Relaxed structures: P63mc MgTe(10-10) on P21/m Zn3Mo2O9(101)

3 cells of MgTe(10-10) on 1 of Zn3Mo2O9(101), with [0001] along [010]; the film is strained by +0.5% and −4.6% in the plane and +2.0% along its normal. The learned potential PET-MAD placed the film on the substrate, for up to three pairs of terminations. DFT then relaxed up to 6 Å on each side of the interface, with the rest of the substrate held and the rest of the film rigid, and the same atoms of each slab alone.

The interface (30 Mg, 20 Mo, 90 O, 30 Te and 30 Zn atoms), relaxed in r2SCAN+rVV10:
200
Lattice="7.0909 0 0 0 13.7263 0 0 0 53.76" pbc="T T F"
O 3.315 4.448 7.078
O 0.233 4.451 7.078
O 1.769 7.979 7.29
Zn 5.32 4.207 7.428
O 5.32 2.349 7.915
Mo 1.774 4.28 7.978
O 0.238 10.192 8.298
O 3.307 10.189 8.299
Mo 1.771 9.203 8.454
O 1.774 2.662 8.671
Zn 5.316 9.909 8.697
O 1.77 12.913 8.715
O 5.315 5.265 9.027
O 5.323 8.091 9.129
Zn 0.1 12.199 9.125
Zn 3.441 12.197 9.121
O 1.775 5.406 9.335
O 5.316 11.692 9.394
Zn 1.773 0.92 9.519
Mo 5.317 1.601 9.517
O 3.887 0.571 9.663
O 6.75 0.574 9.665
O 1.77 8.428 10.045
Mo 5.319 6.621 10.111
O 5.315 2.841 10.759
Zn 1.773 6.646 10.848
O 3.884 6.517 11.145
O 6.753 6.511 11.144
O 0.324 11.649 11.166
O 3.221 11.648 11.165
Zn 5.315 11.471 11.356
O 1.773 1.427 11.459
O 5.319 9.645 12.079
Mo 1.772 11.468 12.179
Zn 5.318 3.384 12.633
O 0.34 3.694 12.564
O 3.205 3.694 12.564
Mo 1.773 2.65 12.711
O 1.773 6.431 12.818
O 1.773 9.859 12.854
O 5.318 12.623 12.894
Zn 0 5.763 13.192
Zn 3.545 5.763 13.192
O 5.318 1.668 13.529
O 1.773 12.63 13.489
O 5.318 5.096 13.565
Mo 5.318 8.877 13.672
O 3.886 7.832 13.819
O 6.751 7.832 13.819
Zn 1.773 8.143 13.75
Mo 5.318 0.05 14.219
O 1.773 1.869 14.293
O 5.318 10.116 14.918
Zn 1.773 0.066 15.043
O 3.886 13.545 15.249
O 6.75 13.545 15.249
O 0.341 5.211 15.307
O 3.205 5.211 15.307
Zn 5.318 4.964 15.513
O 1.773 8.64 15.638
O 5.318 3.161 16.264
Mo 1.773 4.98 16.338
O 0.34 10.924 16.737
O 3.205 10.924 16.737
Zn 5.318 10.614 16.806
Mo 1.773 9.879 16.885
O 1.773 3.362 17.028
O 1.773 13.661 16.991
O 5.318 6.127 17.067
Zn 0 12.993 17.365
Zn 3.545 12.993 17.365
O 1.773 6.133 17.662
O 5.318 8.898 17.702
O 5.318 12.326 17.738
Mo 5.318 2.381 17.845
Zn 1.773 1.646 17.923
O 3.886 1.336 17.992
O 6.751 1.336 17.992
Mo 5.318 7.28 18.392
O 1.773 9.099 18.466
O 5.318 3.62 19.091
Zn 1.773 7.296 19.216
O 3.886 7.049 19.422
O 6.75 7.049 19.422
O 0.341 12.441 19.48
O 3.205 12.441 19.48
Zn 5.318 12.194 19.686
O 1.773 2.144 19.812
O 5.318 10.39 20.437
Mo 1.773 12.21 20.511
O 0.34 4.427 20.91
O 3.205 4.427 20.91
Zn 5.318 4.117 20.979
Mo 1.773 3.383 21.058
O 1.773 7.164 21.164
O 1.773 10.592 21.201
O 5.318 13.356 21.24
Zn 0 6.497 21.538
Zn 3.545 6.497 21.538
O 1.773 13.363 21.835
O 5.318 2.401 21.875
O 5.318 5.829 21.912
Mo 5.318 9.61 22.018
O 6.744 8.563 22.138
Zn 1.773 8.876 22.096
O 3.876 8.577 22.166
Mo 5.307 0.782 22.562
O 1.768 2.575 22.623
O 5.354 10.839 23.28
Zn 1.675 0.79 23.453
O 3.156 5.555 23.48
O 3.878 0.536 23.62
O 6.719 0.558 23.585
O 0.333 6.027 23.712
Zn 5.326 5.633 23.823
O 1.703 9.534 23.918
Mo 1.8 5.561 24.61
O 5.465 3.918 24.701
O 4.987 7.232 24.84
O 3.272 11.674 25.088
Mo 1.783 10.692 25.216
Zn 5.375 11.446 25.167
O 0.363 11.791 25.166
O 1.591 3.968 25.321
O 1.782 0.648 25.414
Zn 3.624 0.024 25.589
O 2.222 6.711 25.866
O 5.671 9.762 26.063
Mo 5.385 3.015 26.21
Zn 0.12 13.583 26.208
O 3.905 2.034 26.291
Mo 5.446 8.037 26.333
O 6.765 1.915 26.437
Zn 1.777 2.366 26.392
O 5.254 13.002 26.452
O 1.841 9.746 26.683
O 6.924 7.353 26.95
Zn 1.786 7.871 27.332
O 5.303 4.131 27.556
O 4.182 7.85 27.584
Mg 4.645 12.835 28.347
Te 1.716 12.85 28.511
Te 1.782 3.518 28.833
Mg 4.494 3.677 29.292
Mg 4.375 8.191 29.489
Te 1.669 8.166 29.836
Mg 1.029 1.238 30.235
Te 5.321 1.191 30.206
Te 5.242 10.722 30.187
Mg 0.926 10.789 30.284
Mg 0.939 5.615 30.463
Te 5.324 5.885 30.616
Te 1.756 1.302 32.943
Mg 4.541 1.286 32.936
Mg 4.524 10.499 32.944
Te 1.742 10.508 32.988
Te 1.746 5.842 33.107
Mg 4.467 5.876 33.187
Mg 0.964 3.595 34.382
Te 5.304 3.595 34.385
Mg 0.964 8.171 34.382
Te 5.304 8.171 34.385
Mg 0.964 12.746 34.382
Te 5.304 12.746 34.385
Te 1.758 3.594 37.049
Te 1.758 8.17 37.049
Te 1.758 12.745 37.049
Mg 4.508 3.597 37.053
Mg 4.508 8.172 37.053
Mg 4.508 12.748 37.053
Mg 0.964 1.308 38.404
Te 5.304 1.308 38.407
Mg 0.964 5.883 38.404
Te 5.304 5.883 38.407
Mg 0.964 10.458 38.404
Te 5.304 10.459 38.407
Te 1.758 1.307 41.071
Mg 4.508 1.309 41.075
Te 1.758 5.882 41.071
Mg 4.508 5.885 41.075
Te 1.758 10.457 41.071
Mg 4.508 10.46 41.075
Mg 0.91 3.594 42.358
Mg 0.91 8.169 42.358
Mg 0.91 12.745 42.358
Te 5.257 3.596 42.474
Te 5.257 8.171 42.474
Te 5.257 12.746 42.474
Te 1.736 3.584 45.025
Te 1.736 8.159 45.025
Te 1.736 12.735 45.025
Mg 4.547 3.58 45.231
Mg 4.547 8.155 45.231
Mg 4.547 12.731 45.231
Mg 0.461 1.296 45.814
Mg 0.461 5.871 45.814
Mg 0.461 10.447 45.814
Te 5.068 1.29 46.712
Te 5.068 5.866 46.712
Te 5.068 10.441 46.712

The strained slab of P63mc MgTe(10-10) alone (30 Mg and 30 Te atoms), relaxed in r2SCAN+rVV10:
60
Lattice="7.0909 0 0 0 13.7263 0 0 0 32" pbc="T T F"
Te 1.567 3.547 7.017
Te 1.567 8.123 7.016
Te 1.567 12.698 7.017
Mg 4.049 3.553 7.915
Mg 4.05 8.128 7.914
Mg 4.051 12.704 7.913
Mg 1.043 1.261 8.495
Mg 1.043 5.837 8.495
Mg 1.044 10.412 8.494
Te 5.323 1.266 8.704
Te 5.323 5.841 8.704
Te 5.324 10.416 8.704
Te 1.75 1.274 11.256
Te 1.751 5.85 11.256
Te 1.75 10.425 11.255
Mg 4.494 1.275 11.37
Mg 4.494 5.85 11.37
Mg 4.494 10.426 11.37
Mg 1.005 3.563 12.654
Te 5.345 3.563 12.657
Mg 1.005 8.138 12.654
Te 5.345 8.139 12.657
Mg 1.005 12.714 12.654
Te 5.345 12.714 12.657
Te 1.799 3.562 15.322
Mg 4.549 3.564 15.325
Te 1.799 8.137 15.322
Mg 4.549 8.14 15.325
Te 1.799 12.713 15.322
Mg 4.549 12.715 15.325
Mg 1.005 1.275 16.676
Te 5.345 1.275 16.679
Mg 1.005 5.851 16.676
Te 5.345 5.851 16.679
Mg 1.005 10.426 16.676
Te 5.345 10.426 16.679
Te 1.799 1.274 19.344
Mg 4.549 1.277 19.347
Te 1.799 5.85 19.344
Mg 4.549 5.852 19.347
Te 1.799 10.425 19.344
Mg 4.549 10.428 19.347
Mg 0.951 3.562 20.63
Mg 0.951 8.137 20.63
Mg 0.951 12.712 20.63
Te 5.298 3.563 20.746
Te 5.298 8.139 20.746
Te 5.298 12.714 20.746
Te 1.777 3.551 23.297
Te 1.777 8.127 23.297
Te 1.777 12.702 23.297
Mg 4.588 3.548 23.504
Mg 4.588 8.123 23.504
Mg 4.588 12.698 23.504
Mg 0.502 1.264 24.086
Mg 0.502 5.839 24.086
Mg 0.502 10.414 24.086
Te 5.109 1.258 24.984
Te 5.109 5.833 24.984
Te 5.109 10.409 24.984
